Relaxed point defects in SrGeTeO6 (P312)

Each is one defect in a periodic cell, named by the atoms that it adds and removes. Nearby atoms may have rearranged, and its site needn't be the most stable one. Unless it was free, the lattice is the bulk crystal's, which may come from another functional.

Sr in place of one O atom (Ge8O47Sr9Te8, charge +3, atomic moments summing to 0.8 μB), loosely relaxed in r2SCAN:
72
Lattice="-5.0788 -8.7968 0 -10.1576 0 0 0 0 -10.8814" pbc="T T T"
O -4.467 -4.162 -9.488
O -14.129 -7.07 -9.436
O -9.279 -6.908 -9.278
O -11.734 -5.907 -9.253
O -7.187 -8.781 -9.196
O -9.582 -4.229 -9.225
O -6.791 -2.707 -9.232
O -1.659 -2.612 -9.214
O -4.252 -1.539 -9.198
O -6.91 -0.004 -9.225
O -6.436 -6.273 -9.138
O -9.324 -1.401 -9.114
Ge -4.856 -5.598 -8.527
Te -12.56 -7.28 -8.248
Te -5.179 -2.848 -8.19
Ge -7.642 -1.432 -8.156
Te -7.911 -7.259 -8.077
Ge -10.232 -5.647 -8.145
Te -10.255 -2.822 -8.128
Ge -2.708 -1.454 -8.135
Sr -5.244 -8.359 -7.786
O -5.689 -4.461 -7.276
O -3.667 -6.147 -7.207
O -13.206 -8.715 -7.069
O -11.104 -6.982 -7.084
O -10.895 -4.272 -7.076
O -3.586 -2.76 -7.119
O -8.71 -5.844 -7.047
O -8.689 -2.579 -7.044
O -6.154 -1.712 -7.021
O -1.104 -1.571 -7.017
O -3.382 -0.01 -7.042
Sr -2.583 -4.455 -5.382
Sr -7.588 -4.244 -5.374
Sr -5.241 -0.044 -5.33
Sr -9.819 -0.269 -4.97
O -9.167 -7.277 -3.798
O -4.127 -7.061 -3.818
O -11.692 -6.169 -3.819
O -6.647 -6.07 -3.84
O -9.49 -4.573 -3.768
O -4.478 -4.383 -3.813
O -11.648 -2.817 -3.805
O -6.588 -2.664 -3.776
O -9.051 -1.966 -3.761
O -4.027 -1.664 -3.806
O -7.204 -0.069 -3.821
O -1.781 -0.064 -3.805
Te -7.557 -7.383 -2.764
Ge -2.449 -1.535 -2.763
Te -12.73 -7.353 -2.703
Ge -10.13 -6.027 -2.74
Ge -5.08 -5.814 -2.737
Te -10.097 -3.125 -2.671
Te -5.029 -2.903 -2.709
Ge -7.591 -1.531 -2.613
O -11.129 -7.242 -1.665
O -6.004 -7.065 -1.666
O -3.499 -6.045 -1.657
O -5.677 -4.378 -1.65
O -3.451 -2.72 -1.652
O -8.591 -6.217 -1.633
O -10.703 -4.581 -1.615
O -8.535 -2.815 -1.554
O -11.081 -1.842 -1.638
O -6.004 -1.631 -1.616
O -8.314 -0.052 -1.65
O -2.95 -0.079 -1.636
Sr -0.162 -0.055 -0.231
Sr -10.017 -8.761 -0.1
Sr -12.6 -4.315 -0.116
Sr -7.606 -4.528 -0.034

Sr in place of one O atom (Ge8O47Sr9Te8, charge +1, atomic moments summing to 0.9 μB), loosely relaxed in r2SCAN:
72
Lattice="-5.0788 -8.7968 0 -10.1576 0 0 0 0 -10.8814" pbc="T T T"
Sr -9.958 -8.641 -10.857
Sr -7.626 -4.541 -10.846
O -4.048 -6.926 -9.663
O -4.441 -4.149 -9.489
O -11.54 -5.975 -9.331
O -7.145 -8.786 -9.172
O -6.521 -6.159 -9.229
O -9.538 -4.254 -9.194
O -6.773 -2.729 -9.226
O -1.645 -2.621 -9.235
O -4.23 -1.557 -9.229
O -9.275 -1.476 -9.157
O -6.837 -0.105 -9.21
O -9.12 -6.946 -9.069
Ge -4.937 -5.62 -8.61
Te -12.525 -7.292 -8.295
Te -5.146 -2.858 -8.204
Ge -10.153 -5.69 -8.088
Te -10.256 -2.845 -8.14
Ge -7.619 -1.471 -8.118
Ge -2.694 -1.402 -8.144
Sr -5.118 -8.361 -7.965
Te -7.734 -7.232 -7.798
O -5.724 -4.423 -7.306
O -3.928 -6.193 -7.181
O -3.537 -2.781 -7.157
O -10.945 -4.278 -7.108
O -11.111 -6.943 -7.023
O -8.69 -2.655 -7.046
O -6.118 -1.768 -6.993
O -1.055 -1.544 -7.036
O -8.105 -0.078 -6.964
O -3.47 -0.08 -7.04
O -8.741 -5.816 -6.891
Sr -2.655 -4.543 -5.48
Sr -7.522 -4.215 -5.426
Sr -5.288 -0.018 -5.399
Sr -9.856 -0.235 -5.059
O -9.191 -7.275 -3.798
O -4.134 -7.058 -3.823
O -11.702 -6.155 -3.818
O -6.668 -6.061 -3.844
O -9.473 -4.554 -3.778
O -4.51 -4.361 -3.822
O -11.677 -2.834 -3.823
O -4.061 -1.645 -3.788
O -7.183 -0.054 -3.787
O -1.806 -0.066 -3.816
O -6.618 -2.654 -3.74
O -9.087 -1.895 -3.749
Te -7.574 -7.383 -2.776
Ge -5.094 -5.802 -2.751
Ge -2.467 -1.544 -2.776
Te -12.74 -7.339 -2.695
Ge -10.139 -6.005 -2.748
Te -10.111 -3.108 -2.697
Te -5.048 -2.887 -2.682
Ge -7.605 -1.506 -2.586
O -11.136 -7.219 -1.657
O -6.01 -7.071 -1.695
O -3.504 -6.007 -1.688
O -5.7 -4.377 -1.65
O -3.444 -2.748 -1.656
O -11.092 -1.823 -1.664
O -8.603 -6.214 -1.636
O -10.72 -4.56 -1.632
O -8.55 -2.809 -1.568
O -6.002 -1.6 -1.587
O -2.964 -0.079 -1.641
O -8.335 -0.027 -1.631
Sr -0.235 -0.033 -0.213
Sr -12.599 -4.377 -0.056

Te in place of one O atom (Ge8O47Sr8Te9, charge +2), loosely relaxed in r2SCAN:
72
Lattice="-5.0788 -8.7968 0 -10.1576 0 0 0 0 -10.8814" pbc="T T T"
Sr -7.679 -4.499 -10.878
O -4.474 -4.128 -9.563
O -4.065 -6.953 -9.471
O -6.773 -2.602 -9.39
O -12.166 -8.772 -9.306
O -1.709 -2.678 -9.302
O -9.323 -1.662 -9.315
O -4.183 -1.451 -9.258
O -6.604 -6.128 -9.247
O -11.731 -6.049 -9.218
O -9.616 -4.417 -9.243
O -6.975 -8.742 -9.083
O -9.169 -7.084 -9.092
Ge -4.998 -5.573 -8.651
Te -5.193 -2.749 -8.316
Ge -7.77 -1.428 -8.28
Te -12.759 -7.324 -8.235
Te -10.294 -2.938 -8.246
Ge -2.631 -1.413 -8.161
Ge -10.208 -5.854 -8.082
Te -7.629 -7.287 -7.949
O -5.81 -4.319 -7.456
O -13.525 -8.751 -7.224
O -3.824 -6.05 -7.207
O -3.651 -2.697 -7.176
O -6.233 -1.623 -7.154
O -10.882 -4.386 -7.113
O -8.739 -2.618 -7.125
O -1.133 -1.763 -7.091
O -11.277 -7.103 -7.037
O -3.239 -0.029 -6.993
O -8.706 -5.976 -6.947
Te -5.619 -6.573 -5.768
Sr -7.682 -4.088 -5.477
Sr -2.546 -4.274 -5.435
Sr -10.038 -0.741 -5.379
Sr -5.155 -0.104 -5.421
O -6.671 -6.149 -3.904
O -9.209 -7.271 -3.802
O -11.739 -6.093 -3.805
O -9.468 -4.516 -3.777
O -4.42 -4.484 -3.751
O -11.546 -2.743 -3.824
O -6.528 -2.712 -3.762
O -3.963 -1.764 -3.819
O -7.011 -0.059 -3.773
O -1.819 -0.082 -3.793
O -4.159 -7.18 -3.746
O -8.96 -1.897 -3.741
Ge -10.139 -5.96 -2.77
Te -12.69 -7.379 -2.712
Te -7.621 -7.447 -2.74
Te -4.975 -2.961 -2.687
Ge -2.416 -1.556 -2.724
Ge -5.028 -5.873 -2.621
Te -10.024 -3.048 -2.647
Ge -7.496 -1.511 -2.611
O -11.11 -7.149 -1.658
O -6.053 -7.103 -1.672
O -8.58 -6.182 -1.672
O -3.365 -2.819 -1.662
O -13.647 -6.123 -1.599
O -10.663 -4.508 -1.618
O -5.68 -4.425 -1.63
O -8.46 -2.791 -1.557
O -11.022 -1.756 -1.633
O -5.906 -1.658 -1.609
O -8.205 -0.063 -1.614
O -3.048 -0.118 -1.627
Sr -12.552 -4.444 -0.063
Sr -5.168 -8.791 -0.023
Sr -10.116 -8.656 -0.012

Te in place of one O atom (Ge8O47Sr8Te9, charge +4), loosely relaxed in r2SCAN:
72
Lattice="-5.0788 -8.7968 0 -10.1576 0 0 0 0 -10.8814" pbc="T T T"
O -14.214 -7.06 -9.387
O -4.538 -4.24 -9.445
O -9.261 -7.112 -9.289
O -9.584 -4.441 -9.258
O -1.703 -2.79 -9.284
O -6.799 -2.728 -9.258
O -9.308 -1.669 -9.288
O -7.048 -0.055 -9.277
O -11.744 -6.057 -9.235
O -4.229 -1.566 -9.184
O -1.962 -0.081 -9.208
O -6.57 -6.286 -9.135
Ge -4.942 -5.714 -8.521
Te -12.681 -7.375 -8.221
Te -7.779 -7.439 -8.214
Ge -10.208 -5.858 -8.154
Te -10.258 -2.966 -8.245
Te -5.224 -2.874 -8.201
Ge -2.64 -1.568 -8.181
Ge -7.756 -1.461 -8.211
O -5.816 -4.536 -7.293
O -13.454 -8.759 -7.162
O -3.605 -6.036 -7.184
O -11.133 -7.16 -7.105
O -8.546 -6.104 -7.097
O -10.757 -4.44 -7.083
O -3.651 -2.786 -7.111
O -8.754 -2.616 -7.091
O -1.146 -1.823 -7.097
O -6.229 -1.729 -7.053
O -3.128 -0.054 -7.027
Te -5.154 -6.183 -5.44
Sr -12.569 -4.207 -5.398
Sr -7.845 -4.103 -5.442
Sr -10.164 -0.598 -5.416
Sr -5.102 -0.082 -5.428
O -4.246 -7.177 -3.908
O -9.175 -7.129 -3.887
O -11.781 -6.118 -3.87
O -6.542 -5.93 -3.873
O -9.64 -4.451 -3.85
O -7.043 -0.086 -3.881
O -6.919 -8.755 -3.814
O -6.531 -2.782 -3.761
O -11.636 -2.615 -3.821
O -9.036 -1.888 -3.834
O -4.013 -1.664 -3.773
O -4.249 -4.413 -3.545
Te -12.659 -7.422 -2.787
Te -7.628 -7.325 -2.776
Ge -10.175 -5.905 -2.801
Te -10.12 -2.99 -2.676
Ge -7.565 -1.55 -2.721
Ge -2.461 -1.431 -2.695
Te -4.981 -2.874 -2.634
Ge -5.042 -5.753 -2.483
O -8.579 -6.026 -1.754
O -8.274 -0.069 -1.751
O -8.152 -8.765 -1.652
O -11.087 -7.185 -1.738
O -6.07 -7.033 -1.665
O -10.77 -4.473 -1.669
O -13.645 -6.231 -1.641
O -8.529 -2.785 -1.626
O -3.427 -2.614 -1.552
O -11.055 -1.676 -1.641
O -6.031 -1.624 -1.638
O -5.627 -4.328 -1.49
Sr -12.65 -4.438 -0.09
Sr -5.079 -0.003 -0.068
Sr -0.017 -0.003 -0.063
Sr -7.68 -4.442 -0.013

Te in place of one O atom (Ge8O47Sr8Te9, charge +6), loosely relaxed in r2SCAN:
72
Lattice="-5.0788 -8.7968 0 -10.1576 0 0 0 0 -10.8814" pbc="T T T"
O -9.329 -7.098 -9.366
O -9.561 -4.423 -9.314
O -4.535 -4.255 -9.271
O -1.638 -2.749 -9.315
O -9.197 -1.648 -9.298
O -1.991 -0.047 -9.304
O -4.087 -7.076 -9.186
O -11.82 -5.993 -9.155
O -4.192 -1.557 -9.151
O -7.011 -0.019 -9.195
O -6.732 -2.757 -9.137
O -6.562 -6.219 -8.997
Ge -4.936 -5.712 -8.354
Te -7.844 -7.44 -8.313
Te -10.18 -2.929 -8.29
Ge -10.202 -5.818 -8.2
Ge -2.564 -1.538 -8.205
Te -12.65 -7.363 -8.116
Te -5.148 -2.813 -8.091
Ge -7.694 -1.439 -8.144
O -8.566 -6.13 -7.156
O -13.39 -8.749 -7.06
O -11.091 -7.088 -7.065
O -10.63 -4.393 -7.103
O -3.551 -2.748 -7.07
O -8.706 -2.589 -7.086
O -1.063 -1.773 -7.148
O -3.627 -6.026 -6.956
O -5.698 -4.574 -6.967
O -6.159 -1.665 -6.982
O -3.016 -0.006 -7.041
Sr -10.14 -8.775 -5.451
Sr -8.03 -4.201 -5.478
Sr -12.33 -4.188 -5.449
Sr -10.168 -0.566 -5.4
Te -5.152 -6.014 -5.342
O -4.432 -4.679 -4.216
O -4.283 -7.196 -3.907
O -9.221 -7.082 -3.854
O -11.807 -6.116 -3.853
O -6.594 -2.817 -3.869
O -11.602 -2.552 -3.869
O -4.026 -1.716 -3.933
O -7.033 -0.096 -3.885
O -6.983 -8.726 -3.819
O -6.584 -5.962 -3.807
O -9.728 -4.445 -3.823
O -9.06 -1.895 -3.839
Te -12.647 -7.436 -2.789
Te -5.037 -2.858 -2.813
Ge -7.599 -1.55 -2.757
Ge -2.479 -1.451 -2.772
Te -7.73 -7.368 -2.718
Ge -10.219 -5.879 -2.738
Te -10.147 -2.97 -2.648
Ge -5.114 -5.966 -2.496
O -5.552 -4.383 -1.762
O -3.419 -2.829 -1.827
O -8.268 -0.074 -1.75
O -11.117 -7.176 -1.702
O -13.671 -6.193 -1.706
O -8.621 -6.047 -1.686
O -6.022 -1.684 -1.72
O -3.221 -0.075 -1.706
O -6.16 -7.122 -1.592
O -10.804 -4.444 -1.63
O -8.539 -2.771 -1.624
O -0.964 -1.668 -1.636
Sr -12.686 -4.415 -0.061
Sr -5.169 -0.055 -0.058
Sr -7.61 -4.394 -0.016
Sr -10.125 -0.04 -0.026

Te in place of one O atom (Ge8O47Sr8Te9, charge -2), loosely relaxed in r2SCAN:
72
Lattice="-5.0788 -8.7968 0 -10.1576 0 0 0 0 -10.8814" pbc="T T T"
Sr -5.208 -8.707 -10.813
Sr -10.034 -8.609 -10.808
Sr -7.554 -4.579 -10.784
Sr -2.613 -4.494 -10.801
O -14.113 -6.977 -9.504
O -11.389 -6.138 -9.482
O -4.704 -4.272 -9.48
O -12.101 -8.732 -9.39
O -6.461 -6.269 -9.443
O -6.874 -2.539 -9.414
O -4.229 -1.685 -9.406
O -2.081 -0.199 -9.353
O -1.658 -2.841 -9.25
O -9.014 -7.019 -9.213
O -9.436 -4.307 -9.177
O -9.355 -1.551 -9.237
Te -12.578 -7.178 -8.369
Ge -5.013 -5.774 -8.431
Te -5.302 -2.822 -8.331
Ge -7.738 -1.297 -8.279
Ge -10.022 -5.83 -8.152
Te -10.236 -2.893 -8.171
Ge -2.706 -1.544 -8.25
Te -7.522 -7.451 -8.038
O -13.218 -5.546 -7.699
O -6.121 -4.17 -7.396
O -13.37 -8.589 -7.261
O -11.076 -7.102 -7.182
O -3.703 -2.816 -7.239
O -6.17 -1.477 -7.236
O -3.436 -0.209 -7.178
O -10.741 -4.371 -7.075
O -1.16 -1.705 -7.107
O -8.659 -6.044 -6.955
O -8.712 -2.47 -7.034
Te -5.283 -6.439 -6.02
Sr -10.221 -8.784 -5.494
Sr -2.6 -4.405 -5.534
Sr -7.696 -4.343 -5.48
Sr -9.978 -0.539 -5.429
O -9.227 -7.198 -3.769
O -11.814 -6.172 -3.78
O -11.645 -2.722 -3.8
O -4.042 -1.72 -3.786
O -7.069 -0.12 -3.754
O -1.86 -0.002 -3.756
O -9.585 -4.519 -3.737
O -6.588 -2.807 -3.696
O -9.064 -1.869 -3.703
O -4.276 -7.323 -3.567
O -6.736 -5.933 -3.57
O -4.367 -4.481 -3.644
Te -12.766 -7.452 -2.657
Te -7.644 -7.348 -2.675
Ge -10.234 -5.966 -2.705
Ge -2.468 -1.487 -2.72
Ge -5.098 -5.893 -2.574
Te -10.127 -3.043 -2.624
Te -4.989 -2.966 -2.64
Ge -7.555 -1.584 -2.585
O -11.155 -7.226 -1.646
O -8.715 -6.182 -1.563
O -10.85 -4.498 -1.612
O -3.378 -2.748 -1.618
O -11.058 -1.698 -1.622
O -5.955 -1.672 -1.584
O -3.121 -0.069 -1.634
O -6.121 -7.095 -1.52
O -13.675 -6.16 -1.548
O -5.6 -4.405 -1.508
O -8.53 -2.884 -1.549
O -8.224 -0.146 -1.548

Te in place of one O atom (Ge8O47Sr8Te9, charge +3, atomic moments summing to 0.8 μB), loosely relaxed in r2SCAN:
72
Lattice="-5.0788 -8.7968 0 -10.1576 0 0 0 0 -10.8814" pbc="T T T"
Sr -10.079 -8.705 -10.878
Sr -7.702 -4.496 -10.877
O -14.138 -7.084 -9.455
O -4.496 -4.231 -9.458
O -6.518 -6.265 -9.386
O -11.665 -6.13 -9.256
O -9.604 -4.423 -9.254
O -1.748 -2.776 -9.284
O -9.339 -1.666 -9.282
O -9.137 -7.103 -9.151
O -6.836 -2.792 -9.235
O -4.294 -1.588 -9.182
O -7.006 -0.106 -9.244
O -2.004 -0.1 -9.187
Ge -4.958 -5.755 -8.664
Te -12.649 -7.398 -8.23
Te -10.316 -2.97 -8.246
Te -5.241 -2.912 -8.202
Ge -7.786 -1.493 -8.209
Ge -2.698 -1.517 -8.173
Ge -10.141 -5.883 -8.108
Te -7.614 -7.391 -8.036
O -5.83 -4.643 -7.338
O -13.462 -8.767 -7.172
O -3.635 -6.056 -7.248
O -11.163 -7.161 -7.06
O -10.832 -4.447 -7.114
O -3.694 -2.815 -7.104
O -8.815 -2.607 -7.075
O -1.201 -1.837 -7.08
O -8.619 -6.012 -6.993
O -6.276 -1.808 -7.027
O -3.249 -0.105 -7.026
Te -5.13 -6.194 -5.553
Sr -7.821 -4.073 -5.451
Sr -12.567 -4.183 -5.411
Sr -10.163 -0.6 -5.438
Sr -5.13 -0.109 -5.438
O -9.191 -7.151 -3.883
O -4.215 -7.12 -3.889
O -6.556 -5.948 -3.926
O -6.914 -8.767 -3.834
O -11.776 -6.09 -3.847
O -9.613 -4.446 -3.845
O -11.609 -2.614 -3.821
O -9.02 -1.857 -3.817
O -4.001 -1.659 -3.768
O -7.036 -0.056 -3.841
O -6.531 -2.735 -3.738
O -4.295 -4.381 -3.593
Te -12.671 -7.39 -2.762
Te -7.616 -7.325 -2.813
Ge -10.171 -5.904 -2.803
Te -10.09 -2.98 -2.673
Ge -7.549 -1.512 -2.675
Ge -2.447 -1.436 -2.701
Te -4.978 -2.859 -2.621
Ge -5.042 -5.749 -2.539
O -8.574 -6.048 -1.765
O -8.131 -8.766 -1.665
O -11.092 -7.159 -1.712
O -6.059 -7.03 -1.712
O -10.736 -4.46 -1.661
O -8.285 -0.04 -1.716
O -13.649 -6.168 -1.646
O -8.506 -2.776 -1.611
O -3.39 -2.654 -1.573
O -11.041 -1.674 -1.641
O -5.99 -1.584 -1.608
O -5.638 -4.331 -1.52
Sr -12.598 -4.458 -0.065
Sr -5.209 -8.774 -0.021

Te in place of one O atom (Ge8O47Sr8Te9, charge +1, atomic moments summing to 0.7 μB), loosely relaxed in r2SCAN:
72
Lattice="-5.0788 -8.7968 0 -10.1576 0 0 0 0 -10.8814" pbc="T T T"
Sr -10.084 -8.656 -10.857
Sr -7.711 -4.483 -10.868
O -4.462 -4.143 -9.597
O -14.172 -7.022 -9.532
O -6.542 -6.184 -9.512
O -6.806 -2.613 -9.383
O -12.116 -8.782 -9.269
O -1.717 -2.713 -9.285
O -9.329 -1.645 -9.296
O -4.232 -1.511 -9.268
O -11.692 -6.05 -9.228
O -9.607 -4.39 -9.217
O -2.005 -0.031 -9.216
O -9.166 -7.052 -9.123
Ge -5.011 -5.643 -8.778
Te -5.217 -2.818 -8.328
Ge -7.765 -1.419 -8.261
Te -12.743 -7.305 -8.245
Te -10.304 -2.921 -8.222
Ge -2.674 -1.428 -8.185
Ge -10.178 -5.852 -8.062
Te -7.594 -7.307 -8.021
O -5.884 -4.422 -7.553
O -3.793 -5.998 -7.329
O -13.511 -8.731 -7.219
O -3.674 -2.753 -7.187
O -10.884 -4.371 -7.096
O -8.761 -2.579 -7.097
O -6.237 -1.691 -7.131
O -1.153 -1.727 -7.103
O -11.285 -7.078 -7.021
O -3.266 -0.056 -7.043
O -8.72 -5.985 -6.931
Te -5.549 -6.4 -5.641
Sr -7.734 -4.104 -5.508
Sr -5.13 -0.072 -5.452
Sr -2.571 -4.324 -5.448
Sr -10.075 -0.609 -5.394
O -9.176 -7.232 -3.813
O -11.747 -6.117 -3.785
O -6.598 -6.068 -3.781
O -9.499 -4.501 -3.807
O -11.578 -2.724 -3.848
O -8.978 -1.861 -3.774
O -3.99 -1.755 -3.803
O -1.827 -0.051 -3.788
O -6.534 -2.764 -3.733
O -6.981 -0.071 -3.748
O -14.32 -7.242 -3.621
O -4.339 -4.492 -3.644
Ge -10.139 -5.95 -2.777
Te -12.672 -7.405 -2.661
Te -7.603 -7.412 -2.721
Te -10.045 -3.024 -2.69
Te -4.971 -2.967 -2.651
Ge -2.435 -1.533 -2.733
Ge -7.497 -1.528 -2.62
Ge -5.004 -5.882 -2.527
O -8.582 -6.146 -1.675
O -11.027 -1.734 -1.661
O -11.072 -7.153 -1.643
O -6.06 -7.114 -1.607
O -10.677 -4.486 -1.648
O -5.653 -4.418 -1.558
O -8.483 -2.799 -1.593
O -3.357 -2.777 -1.634
O -5.915 -1.667 -1.593
O -8.172 -0.094 -1.574
O -3.064 -0.092 -1.637
O -13.61 -6.142 -1.526
Sr -12.528 -4.43 -0.049
Sr -0.133 -0.006 0

Te in place of one O atom (Ge8O47Sr8Te9, charge +5, atomic moments summing to 0.8 μB), loosely relaxed in r2SCAN:
72
Lattice="-5.0788 -8.7968 0 -10.1576 0 0 0 0 -10.8814" pbc="T T T"
Sr -10.138 -8.711 -10.871
Sr -0.045 -0.018 -10.879
O -14.173 -7.059 -9.274
O -9.552 -4.427 -9.289
O -4.502 -4.241 -9.298
O -1.676 -2.767 -9.309
O -9.241 -1.66 -9.295
O -9.154 -7.116 -9.189
O -11.704 -6.073 -9.198
O -6.54 -6.142 -9.211
O -4.225 -1.584 -9.187
O -6.991 -0.063 -9.203
O -1.965 -0.069 -9.23
O -6.773 -2.806 -9.138
Ge -4.959 -5.734 -8.471
Te -10.23 -2.952 -8.282
Te -12.618 -7.377 -8.152
Ge -7.73 -1.463 -8.164
Ge -2.611 -1.517 -8.2
Te -7.634 -7.409 -8.085
Ge -10.112 -5.863 -8.146
Te -5.17 -2.828 -8.125
O -13.416 -8.745 -7.104
O -10.686 -4.42 -7.116
O -3.6 -2.786 -7.083
O -8.756 -2.579 -7.075
O -1.119 -1.821 -7.117
O -11.119 -7.101 -7.033
O -8.577 -6.06 -7.018
O -3.647 -6.025 -7.028
O -5.726 -4.623 -7.006
O -6.201 -1.711 -6.992
O -3.184 -0.112 -7.036
Te -5.14 -6.019 -5.456
Sr -12.36 -4.162 -5.467
Sr -7.981 -4.137 -5.46
Sr -5.095 -0.009 -5.456
Sr -10.168 -0.574 -5.427
O -4.479 -4.693 -4.272
O -4.263 -7.199 -3.934
O -9.241 -7.117 -3.851
O -11.799 -6.091 -3.856
O -6.62 -5.98 -3.852
O -4.016 -1.721 -3.905
O -7.034 -0.073 -3.855
O -6.979 -8.751 -3.838
O -9.674 -4.443 -3.803
O -6.59 -2.751 -3.822
O -11.594 -2.581 -3.85
O -9.058 -1.863 -3.813
Te -12.674 -7.4 -2.793
Te -7.714 -7.368 -2.755
Ge -2.461 -1.456 -2.763
Ge -10.214 -5.886 -2.749
Te -5.046 -2.806 -2.747
Ge -7.605 -1.503 -2.704
Ge -5.125 -5.937 -2.59
Te -10.124 -2.97 -2.638
O -13.691 -6.129 -1.753
O -5.579 -4.374 -1.792
O -3.412 -2.82 -1.789
O -11.145 -7.147 -1.693
O -8.626 -6.079 -1.693
O -6.011 -1.617 -1.659
O -3.185 -0.068 -1.708
O -8.3 -0.029 -1.732
O -6.137 -7.108 -1.649
O -10.779 -4.444 -1.624
O -8.525 -2.755 -1.6
O -11.107 -1.672 -1.631
Sr -12.653 -4.457 -0.044
Sr -7.643 -4.456 0

Te in place of one O atom (Ge8O47Sr8Te9, charge -1, atomic moments summing to 0.7 μB), loosely relaxed in r2SCAN:
72
Lattice="-5.0788 -8.7968 0 -10.1576 0 0 0 0 -10.8814" pbc="T T T"
Sr -10.097 -8.68 -10.867
Sr -2.622 -4.446 -10.871
Sr -5.133 -8.726 -10.846
Sr -7.562 -4.53 -10.84
O -11.62 -6.048 -9.363
O -4.598 -4.307 -9.38
O -4.202 -1.673 -9.398
O -2.058 -0.078 -9.368
O -12.114 -8.742 -9.314
O -9.169 -6.99 -9.303
O -4.054 -7.02 -9.348
O -6.548 -6.118 -9.338
O -9.525 -4.304 -9.264
O -1.647 -2.736 -9.324
O -6.811 -2.632 -9.311
O -9.282 -1.555 -9.249
Ge -5.05 -5.755 -8.291
Te -5.198 -2.835 -8.271
Ge -2.657 -1.463 -8.281
Te -12.658 -7.23 -8.247
Ge -10.145 -5.785 -8.2
Te -10.241 -2.871 -8.233
Ge -7.695 -1.355 -8.229
Te -7.664 -7.349 -8.14
O -13.453 -5.761 -7.337
O -13.346 -8.677 -7.155
O -11.103 -7.087 -7.151
O -5.828 -4.24 -7.211
O -3.583 -2.741 -7.224
O -1.11 -1.639 -7.165
O -6.134 -1.542 -7.172
O -3.438 -0.125 -7.233
O -8.716 -5.945 -7.077
O -10.837 -4.327 -7.144
O -8.706 -2.547 -7.059
Te -5.819 -6.832 -6.111
Sr -10.194 -8.783 -5.476
Sr -7.701 -4.317 -5.46
Sr -2.56 -4.324 -5.481
Sr -9.893 -0.693 -5.423
O -9.201 -7.203 -3.768
O -11.764 -6.14 -3.797
O -4.412 -4.49 -3.756
O -11.584 -2.712 -3.811
O -4.007 -1.73 -3.832
O -7.036 -0.109 -3.778
O -1.83 -0.008 -3.757
O -4.206 -7.252 -3.713
O -9.535 -4.513 -3.714
O -6.577 -2.785 -3.729
O -9.018 -1.897 -3.678
O -6.743 -5.926 -3.572
Te -12.744 -7.425 -2.713
Te -7.624 -7.365 -2.667
Ge -10.197 -5.966 -2.704
Te -4.971 -2.973 -2.702
Ge -2.439 -1.49 -2.737
Ge -5.082 -5.899 -2.643
Te -10.095 -3.047 -2.592
Ge -7.523 -1.562 -2.592
O -11.155 -7.208 -1.658
O -3.36 -2.774 -1.684
O -6.063 -7.125 -1.563
O -13.673 -6.155 -1.599
O -8.685 -6.2 -1.554
O -10.809 -4.505 -1.594
O -5.564 -4.405 -1.558
O -11.047 -1.706 -1.614
O -5.924 -1.684 -1.61
O -8.208 -0.113 -1.59
O -3.109 -0.09 -1.637
O -8.505 -2.841 -1.52

Te in place of one Sr atom (Ge8O48Sr7Te9, charge +4), loosely relaxed in r2SCAN:
72
Lattice="-5.0788 -8.7968 0 -10.1576 0 0 0 0 -10.8814" pbc="T T T"
O -14.385 -7.408 -9.66
O -6.715 -8.765 -9.62
O -9.36 -1.458 -9.62
O -9.172 -7.129 -9.403
O -11.736 -6.09 -9.411
O -9.554 -4.399 -9.402
O -6.641 -5.993 -9.32
O -4.552 -4.403 -9.255
O -1.646 -2.762 -9.331
O -6.633 -2.662 -9.266
O -4.068 -1.722 -9.261
O -6.955 -0.052 -9.341
Te -12.698 -7.364 -8.373
Te -7.592 -7.319 -8.356
Te -10.185 -2.933 -8.362
Ge -10.158 -5.875 -8.294
Ge -5.205 -5.777 -8.171
Ge -2.541 -1.605 -8.191
Ge -7.52 -1.406 -8.208
Te -5.086 -2.92 -8.141
O -3.579 -6.111 -7.397
O -8.585 -2.653 -7.377
O -3.068 -0.047 -7.374
O -13.355 -8.781 -7.244
O -6.042 -7.157 -7.217
O -11.168 -7.103 -7.227
O -8.597 -6.132 -7.215
O -10.72 -4.393 -7.221
O -11.094 -1.668 -7.223
O -5.749 -4.383 -7.062
O -3.484 -2.774 -7.073
O -6.027 -1.612 -7.084
Sr -10.157 -8.663 -5.446
Sr -12.57 -4.459 -5.446
Sr -7.745 -4.462 -5.444
Sr -10.157 -0.01 -5.444
O -4.41 -4.378 -3.833
O -6.672 -2.768 -3.822
O -4.13 -1.611 -3.807
O -14.271 -7.155 -3.671
O -9.148 -7.1 -3.657
O -11.722 -6.123 -3.666
O -9.594 -4.389 -3.661
O -9.223 -1.663 -3.659
O -6.96 -8.782 -3.641
O -6.58 -6.116 -3.493
O -1.57 -2.651 -3.501
O -7.089 -0.043 -3.509
Ge -4.952 -5.771 -2.728
Te -5.073 -2.918 -2.749
Ge -7.614 -1.605 -2.701
Ge -2.642 -1.406 -2.682
Ge -10.158 -5.872 -2.59
Te -7.618 -7.367 -2.512
Te -12.724 -7.315 -2.526
Te -10.128 -2.93 -2.518
O -3.524 -5.989 -1.57
O -5.615 -4.403 -1.643
O -8.504 -2.759 -1.557
O -3.526 -2.664 -1.625
O -6.089 -1.721 -1.629
O -11.144 -7.127 -1.481
O -8.577 -6.091 -1.474
O -10.752 -4.396 -1.475
O -3.207 -0.055 -1.547
O -13.604 -8.759 -1.258
O -10.947 -1.455 -1.253
O -5.941 -7.417 -1.218
Te -5.078 -8.791 -0.003
Sr -7.509 -4.346 -0.005
Sr -2.646 -4.347 -0.001
Sr -5.081 -0.113 -0.002
